Relaxed structures from a DFT study of RuCpEt(CO)2 adsorbed on amorphous Al2O3 with 7.2 OH per nm²

They can include metastable forms and reference structures, such as a clean host or a free molecule. Learned potentials proposed many of the starting structures, and made any amorphous part.

A slab (Al36C9H24O63Ru), relaxed in r2SCAN+rVV10 with the first 52 atoms held:
133
Lattice="10.3634 0 0 -0.0736 10.699 0 0 0 33" pbc="T T F"
H 0.559 4.656 5
H 9.607 0.713 5.199
H 5.632 10.403 5.731
O 0.467 5.129 5.829
O 9.748 10.666 5.761
H 9.216 6.821 6.071
O 5.081 10.394 6.52
H 5.85 3.325 6.611
H 1.074 0.032 6.696
O 8.667 6.339 6.703
O 9.895 2.857 6.856
O 7.309 9.059 6.923
O 7.394 1.112 7.008
O 5.21 2.731 7.013
O 2.407 3.369 7.13
Al 9.449 4.684 7.081
Al 1.776 5.05 7.104
O 2.843 6.349 7.106
Al 8.641 10.293 7.097
O 1.708 0.529 7.281
Al 1.059 2.227 7.485
Al 5.694 1.061 7.626
O 7.882 4.029 7.639
O 9.609 8.793 7.656
Al 5.698 9.097 7.78
Al 8.473 2.212 7.85
Al 8.071 7.673 7.858
O 3.776 9.044 8.201
Al 3.864 3.176 8.336
O 0.419 4.942 8.326
O 9.387 0.712 8.424
Al 3.141 7.388 8.432
O 4.031 1.361 8.509
O 6.329 7.542 8.528
Al 2.936 10.63 8.5
O 5.972 10.427 8.972
Al 6.879 4.149 9.114
O 0.801 2.328 9.245
O 5.134 4.168 9.174
Al 10.305 8.272 9.16
O 1.593 7.613 9.329
O 9.011 7.104 9.36
O 7.605 2.534 9.503
O 2.728 4.054 9.619
Al 0.226 0.58 9.739
O 4.096 6.629 9.674
Al 0.954 4.024 9.782
O 1.936 10.629 9.955
O 7.274 5.504 10.122
Al 5.875 6.843 10.183
O 9.971 9.604 10.252
Al 4.009 4.947 10.604
Al 5.901 10.117 10.642
Al 8.889 5.945 10.719
O 10.042 4.547 10.95
Al 8.029 1.819 11.084
Al 1.98 7.262 11.078
O 9.751 1.321 11.215
O 6.381 8.442 11.199
O 4.398 10.526 11.495
O 6.891 0.566 11.576
O 2.472 5.643 11.559
O 5.229 5.974 11.62
O 0.248 7.407 11.645
O 4.528 3.555 11.749
Al 2.563 10.391 11.684
Al 10.1 9.115 11.897
O 2.728 8.528 12.057
O 7.678 3.128 12.191
O 2.319 1.425 12.332
O 8.588 5.926 12.541
O 0.889 10.218 12.528
Al 0.419 1.202 12.708
Al 3.508 2.591 12.827
Al 6.032 3.339 12.758
Al 9.606 4.354 12.809
Al 7.063 8.474 12.886
Al 5.363 0.23 13.033
O 8.815 8.636 12.972
O 0.285 2.919 13.318
Al 2.255 5.344 13.295
Al 5.13 6.136 13.322
Al 9.94 7.013 13.45
O 5.091 1.91 13.487
O 0.539 5.496 13.525
H 1.197 3.256 13.651
O 2.653 3.744 13.805
O 6.474 7.139 13.849
O 6.63 9.978 13.777
O 6.025 4.697 13.898
O 3.477 6.575 13.864
Al 2.828 8.345 13.931
O 3.895 9.984 13.894
O 9.463 0.9 13.953
O 0.956 8.047 14.158
Al 7.608 5.618 14.273
O 8.646 4.122 14.387
Al 8.079 10.62 14.619
Al 9.174 2.491 14.868
O 8.898 6.757 14.947
H 0.662 8.617 14.879
H 3.845 10.123 14.856
O 7.628 1.517 15.327
H 8.64 7.595 15.382
O 2.999 8.658 15.684
H 6.844 1.779 15.82
O 8.578 9.405 15.766
H 5.038 2.602 15.968
H 3.189 6.06 15.973
O 10.201 2.499 16.257
H 2.294 3.554 16.279
H 2.485 8.148 16.31
O 6.903 5.53 16.357
H 8.841 9.688 16.642
H 10.325 3.341 16.695
C 2.998 5.564 16.913
H 4.463 0.355 17.02
C 5.072 2.435 17.047
C 6.046 5.049 16.988
H 3.11 1.477 17.096
C 2.533 4.237 17.081
H 6.091 2.173 17.347
C 4.131 1.311 17.447
Ru 4.643 4.363 17.934
C 3.207 6.138 18.208
H 3.57 7.135 18.406
H 4.093 1.174 18.53
C 2.465 3.97 18.481
H 2.132 3.05 18.935
C 2.879 5.151 19.169
C 5.744 3.848 19.339
O 6.416 3.533 20.217
H 2.943 5.265 20.24

A slab (Al36C9H24O63Ru), relaxed in r2SCAN+rVV10 with the first 52 atoms held:
133
Lattice="10.3634 0 0 -0.0736 10.699 0 0 0 33" pbc="T T F"
H 0.559 4.656 5
H 9.607 0.713 5.199
H 5.632 10.403 5.731
O 0.467 5.129 5.829
O 9.748 10.666 5.761
H 9.216 6.821 6.071
O 5.081 10.394 6.52
H 5.85 3.325 6.611
H 1.074 0.032 6.696
O 8.667 6.339 6.703
O 9.895 2.857 6.856
O 7.309 9.059 6.923
O 7.394 1.112 7.008
O 5.21 2.731 7.013
O 2.407 3.369 7.13
Al 9.449 4.684 7.081
Al 1.776 5.05 7.104
O 2.843 6.349 7.106
Al 8.641 10.293 7.097
O 1.708 0.529 7.281
Al 1.059 2.227 7.485
Al 5.694 1.061 7.626
O 7.882 4.029 7.639
O 9.609 8.793 7.656
Al 5.698 9.097 7.78
Al 8.473 2.212 7.85
Al 8.071 7.673 7.858
O 3.776 9.044 8.201
Al 3.864 3.176 8.336
O 0.419 4.942 8.326
O 9.387 0.712 8.424
Al 3.141 7.388 8.432
O 4.031 1.361 8.509
O 6.329 7.542 8.528
Al 2.936 10.63 8.5
O 5.972 10.427 8.972
Al 6.879 4.149 9.114
O 0.801 2.328 9.245
O 5.134 4.168 9.174
Al 10.305 8.272 9.16
O 1.593 7.613 9.329
O 9.011 7.104 9.36
O 7.605 2.534 9.503
O 2.728 4.054 9.619
Al 0.226 0.58 9.739
O 4.096 6.629 9.674
Al 0.954 4.024 9.782
O 1.936 10.629 9.955
O 7.274 5.504 10.122
Al 5.875 6.843 10.183
O 9.971 9.604 10.252
Al 4.009 4.947 10.604
Al 5.89 10.123 10.643
Al 8.893 5.935 10.701
O 10.047 4.542 10.945
Al 8.024 1.815 11.083
Al 1.988 7.261 11.085
O 9.748 1.322 11.216
O 6.373 8.45 11.194
O 4.391 10.533 11.502
O 6.891 0.56 11.573
O 2.479 5.645 11.578
O 5.236 5.968 11.62
O 4.523 3.558 11.747
O 0.262 7.412 11.658
Al 2.554 10.392 11.688
Al 10.095 9.115 11.897
O 2.732 8.532 12.064
O 7.66 3.131 12.175
O 2.312 1.421 12.332
O 8.601 5.918 12.513
O 0.878 10.218 12.534
Al 0.4 1.196 12.717
Al 6.024 3.335 12.749
Al 3.5 2.59 12.816
Al 9.646 4.343 12.799
Al 7.064 8.502 12.874
Al 5.347 0.232 13.045
O 8.815 8.612 12.962
O 0.299 2.91 13.324
Al 2.26 5.354 13.329
Al 5.125 6.142 13.323
O 5.085 1.917 13.481
O 0.534 5.489 13.517
Al 9.956 7.02 13.458
H 1.222 3.247 13.651
O 2.651 3.739 13.803
O 6.488 7.14 13.806
O 6.627 9.993 13.784
O 6.043 4.704 13.901
O 3.493 6.573 13.877
Al 2.842 8.338 13.937
O 3.893 9.99 13.911
O 9.417 0.915 13.952
Al 7.637 5.626 14.106
O 0.98 8.024 14.167
O 8.644 4.125 14.358
Al 8.049 10.644 14.665
Al 9.174 2.507 14.883
O 8.854 6.731 14.943
H 3.894 10.067 14.882
H 0.833 8.311 15.077
O 7.627 1.543 15.393
H 8.572 7.576 15.352
H 5.176 3.403 15.627
O 2.999 8.639 15.689
O 8.482 9.394 15.791
H 6.917 1.774 15.998
H 2.801 2.158 15.965
O 10.214 2.498 16.253
H 4.962 6.521 16.273
H 2.855 7.911 16.293
C 4.833 2.926 16.532
O 1.772 5.83 16.468
H 0.22 3.321 16.575
H 8.942 9.634 16.597
C 3.579 2.254 16.709
H 6.283 5.42 16.684
C 2.497 5.171 17.083
C 5.652 6.229 17.069
H 6.303 7.092 17.258
C 5.532 2.857 17.774
C 3.505 1.793 18.043
H 6.497 3.295 17.985
Ru 3.63 4.099 18.051
C 4.912 5.814 18.33
H 2.677 1.257 18.479
C 4.715 2.174 18.709
H 4.333 6.656 18.71
H 5.611 5.527 19.119
C 2.765 4.587 19.616
H 4.967 1.964 19.737
O 2.224 4.877 20.589

A slab (Al36C9H24O63Ru), relaxed in r2SCAN+rVV10 with the first 52 atoms held:
133
Lattice="10.3634 0 0 -0.0736 10.699 0 0 0 33" pbc="T T F"
H 0.559 4.656 5
H 9.607 0.713 5.199
H 5.632 10.403 5.731
O 0.467 5.129 5.829
O 9.748 10.666 5.761
H 9.216 6.821 6.071
O 5.081 10.394 6.52
H 5.85 3.325 6.611
H 1.074 0.032 6.696
O 8.667 6.339 6.703
O 9.895 2.857 6.856
O 7.309 9.059 6.923
O 7.394 1.112 7.008
O 5.21 2.731 7.013
O 2.407 3.369 7.13
Al 9.449 4.684 7.081
Al 1.776 5.05 7.104
O 2.843 6.349 7.106
Al 8.641 10.293 7.097
O 1.708 0.529 7.281
Al 1.059 2.227 7.485
Al 5.694 1.061 7.626
O 7.882 4.029 7.639
O 9.609 8.793 7.656
Al 5.698 9.097 7.78
Al 8.473 2.212 7.85
Al 8.071 7.673 7.858
O 3.776 9.044 8.201
Al 3.864 3.176 8.336
O 0.419 4.942 8.326
O 9.387 0.712 8.424
Al 3.141 7.388 8.432
O 4.031 1.361 8.509
O 6.329 7.542 8.528
Al 2.936 10.63 8.5
O 5.972 10.427 8.972
Al 6.879 4.149 9.114
O 0.801 2.328 9.245
O 5.134 4.168 9.174
Al 10.305 8.272 9.16
O 1.593 7.613 9.329
O 9.011 7.104 9.36
O 7.605 2.534 9.503
O 2.728 4.054 9.619
Al 0.226 0.58 9.739
O 4.096 6.629 9.674
Al 0.954 4.024 9.782
O 1.936 10.629 9.955
O 7.274 5.504 10.122
Al 5.875 6.843 10.183
O 9.971 9.604 10.252
Al 4.009 4.947 10.604
Al 5.904 10.112 10.638
Al 8.884 5.941 10.72
O 10.043 4.549 10.951
Al 8.03 1.818 11.083
Al 1.986 7.263 11.08
O 9.748 1.314 11.218
O 6.385 8.442 11.2
O 4.4 10.524 11.48
O 6.886 0.567 11.577
O 2.473 5.646 11.564
O 5.232 5.974 11.615
O 4.529 3.557 11.737
O 0.266 7.424 11.671
Al 2.565 10.391 11.694
Al 10.091 9.126 11.899
O 2.741 8.524 12.059
O 7.684 3.128 12.189
O 2.311 1.429 12.324
O 8.592 5.931 12.542
O 0.889 10.214 12.536
Al 0.407 1.194 12.716
Al 6.035 3.34 12.746
Al 3.503 2.595 12.807
Al 9.603 4.354 12.812
Al 7.065 8.477 12.889
Al 5.366 0.244 13.011
O 8.814 8.633 12.971
O 0.276 2.911 13.327
Al 2.257 5.353 13.304
Al 5.138 6.128 13.317
O 5.087 1.917 13.468
O 0.536 5.485 13.529
Al 9.954 7.019 13.453
H 1.193 3.251 13.644
O 2.648 3.742 13.79
O 6.609 9.981 13.781
O 6.035 4.693 13.881
O 3.499 6.563 13.87
O 6.472 7.144 13.852
Al 2.841 8.33 13.921
O 3.84 10.034 13.86
O 9.435 0.898 13.957
O 1.005 8.016 14.19
Al 7.61 5.62 14.283
O 8.65 4.129 14.394
Al 8.046 10.636 14.644
H 3.691 10.279 14.785
Al 9.181 2.498 14.876
O 8.904 6.772 14.953
H 0.893 8.16 15.139
O 7.622 1.549 15.347
H 8.621 7.614 15.368
O 2.935 8.553 15.704
O 8.435 9.414 15.818
H 6.912 1.781 15.947
H 4.944 2.273 15.876
H 2.554 3.818 16.044
H 3.793 8.538 16.131
O 10.204 2.482 16.265
O 6.821 5.531 16.288
H 2.923 6.473 16.423
H 0.117 3.324 16.628
H 8.984 9.665 16.562
H 5.191 0.774 16.798
C 4.754 1.784 16.834
H 3.672 1.649 16.897
C 5.937 5.136 16.947
C 2.62 4.32 17
C 2.816 5.723 17.196
C 5.311 2.569 18.013
H 6.403 2.565 18.004
Ru 4.609 4.613 18.082
C 2.496 3.723 18.287
H 2.337 2.674 18.483
C 2.833 5.981 18.588
H 5.008 2.114 18.958
H 2.956 6.946 19.054
C 2.641 4.734 19.266
C 5.771 4.883 19.504
H 2.601 4.592 20.335
O 6.47 5.069 20.398

A slab (Al36C9H24O63Ru), relaxed in r2SCAN+rVV10 with the first 52 atoms held:
133
Lattice="10.3634 0 0 -0.0736 10.699 0 0 0 33" pbc="T T F"
H 0.559 4.656 5
H 9.607 0.713 5.199
H 5.632 10.403 5.731
O 0.467 5.129 5.829
O 9.748 10.666 5.761
H 9.216 6.821 6.071
O 5.081 10.394 6.52
H 5.85 3.325 6.611
H 1.074 0.032 6.696
O 8.667 6.339 6.703
O 9.895 2.857 6.856
O 7.309 9.059 6.923
O 7.394 1.112 7.008
O 5.21 2.731 7.013
O 2.407 3.369 7.13
Al 9.449 4.684 7.081
Al 1.776 5.05 7.104
O 2.843 6.349 7.106
Al 8.641 10.293 7.097
O 1.708 0.529 7.281
Al 1.059 2.227 7.485
Al 5.694 1.061 7.626
O 7.882 4.029 7.639
O 9.609 8.793 7.656
Al 5.698 9.097 7.78
Al 8.473 2.212 7.85
Al 8.071 7.673 7.858
O 3.776 9.044 8.201
Al 3.864 3.176 8.336
O 0.419 4.942 8.326
O 9.387 0.712 8.424
Al 3.141 7.388 8.432
O 4.031 1.361 8.509
O 6.329 7.542 8.528
Al 2.936 10.63 8.5
O 5.972 10.427 8.972
Al 6.879 4.149 9.114
O 0.801 2.328 9.245
O 5.134 4.168 9.174
Al 10.305 8.272 9.16
O 1.593 7.613 9.329
O 9.011 7.104 9.36
O 7.605 2.534 9.503
O 2.728 4.054 9.619
Al 0.226 0.58 9.739
O 4.096 6.629 9.674
Al 0.954 4.024 9.782
O 1.936 10.629 9.955
O 7.274 5.504 10.122
Al 5.875 6.843 10.183
O 9.971 9.604 10.252
Al 4.009 4.947 10.604
Al 5.894 10.118 10.639
Al 8.889 5.935 10.704
O 10.052 4.55 10.952
Al 8.019 1.818 11.087
Al 1.986 7.267 11.082
O 9.742 1.32 11.215
O 6.379 8.446 11.187
O 4.393 10.528 11.486
O 6.885 0.559 11.577
O 2.471 5.648 11.565
O 5.233 5.973 11.619
O 0.268 7.427 11.675
Al 2.558 10.397 11.697
O 4.516 3.568 11.762
Al 10.091 9.128 11.898
O 2.733 8.53 12.063
O 7.645 3.124 12.184
O 2.306 1.432 12.325
O 8.606 5.93 12.517
O 0.882 10.221 12.536
Al 0.399 1.2 12.717
Al 3.491 2.596 12.829
Al 6.016 3.332 12.775
Al 9.657 4.361 12.811
Al 7.061 8.498 12.87
Al 5.348 0.245 13.024
O 8.811 8.624 12.965
O 0.292 2.916 13.32
Al 2.262 5.359 13.308
Al 5.127 6.135 13.324
O 5.068 1.915 13.49
O 0.542 5.509 13.539
Al 9.957 7.04 13.466
H 1.215 3.248 13.654
O 2.634 3.749 13.803
O 6.482 7.146 13.811
O 6.598 9.98 13.774
O 9.417 0.908 13.946
O 6.047 4.709 13.903
O 3.49 6.575 13.866
Al 2.83 8.337 13.929
O 3.833 10.031 13.869
Al 7.633 5.63 14.115
O 0.984 8.04 14.2
O 8.649 4.14 14.356
Al 8.024 10.652 14.643
H 3.698 10.255 14.803
Al 9.127 2.499 14.865
O 8.852 6.748 14.949
H 0.868 8.232 15.14
O 7.567 1.559 15.3
H 8.562 7.594 15.35
O 2.919 8.562 15.706
O 8.428 9.409 15.79
H 6.854 1.795 15.905
H 4.812 6.005 16.024
H 2.035 4.138 16.09
H 3.765 8.468 16.147
O 10.135 2.476 16.26
H 8.901 9.654 16.587
H 10.277 3.295 16.733
H 6.324 5.446 16.747
H 2.471 6.721 16.768
H 6.1 7.976 16.843
O 5.454 2.2 17.035
C 5.368 5.934 16.961
C 2.12 4.536 17.091
C 4.975 3.169 17.456
C 2.339 5.89 17.451
C 5.606 7.308 17.562
H 4.674 7.783 17.883
Ru 4.133 4.634 18.162
C 2.025 3.769 18.302
H 1.842 2.707 18.355
H 6.248 7.258 18.444
C 2.414 5.968 18.867
C 2.21 4.649 19.392
H 2.56 6.866 19.446
C 5.413 4.765 19.496
O 6.197 4.838 20.336
H 2.197 4.379 20.436
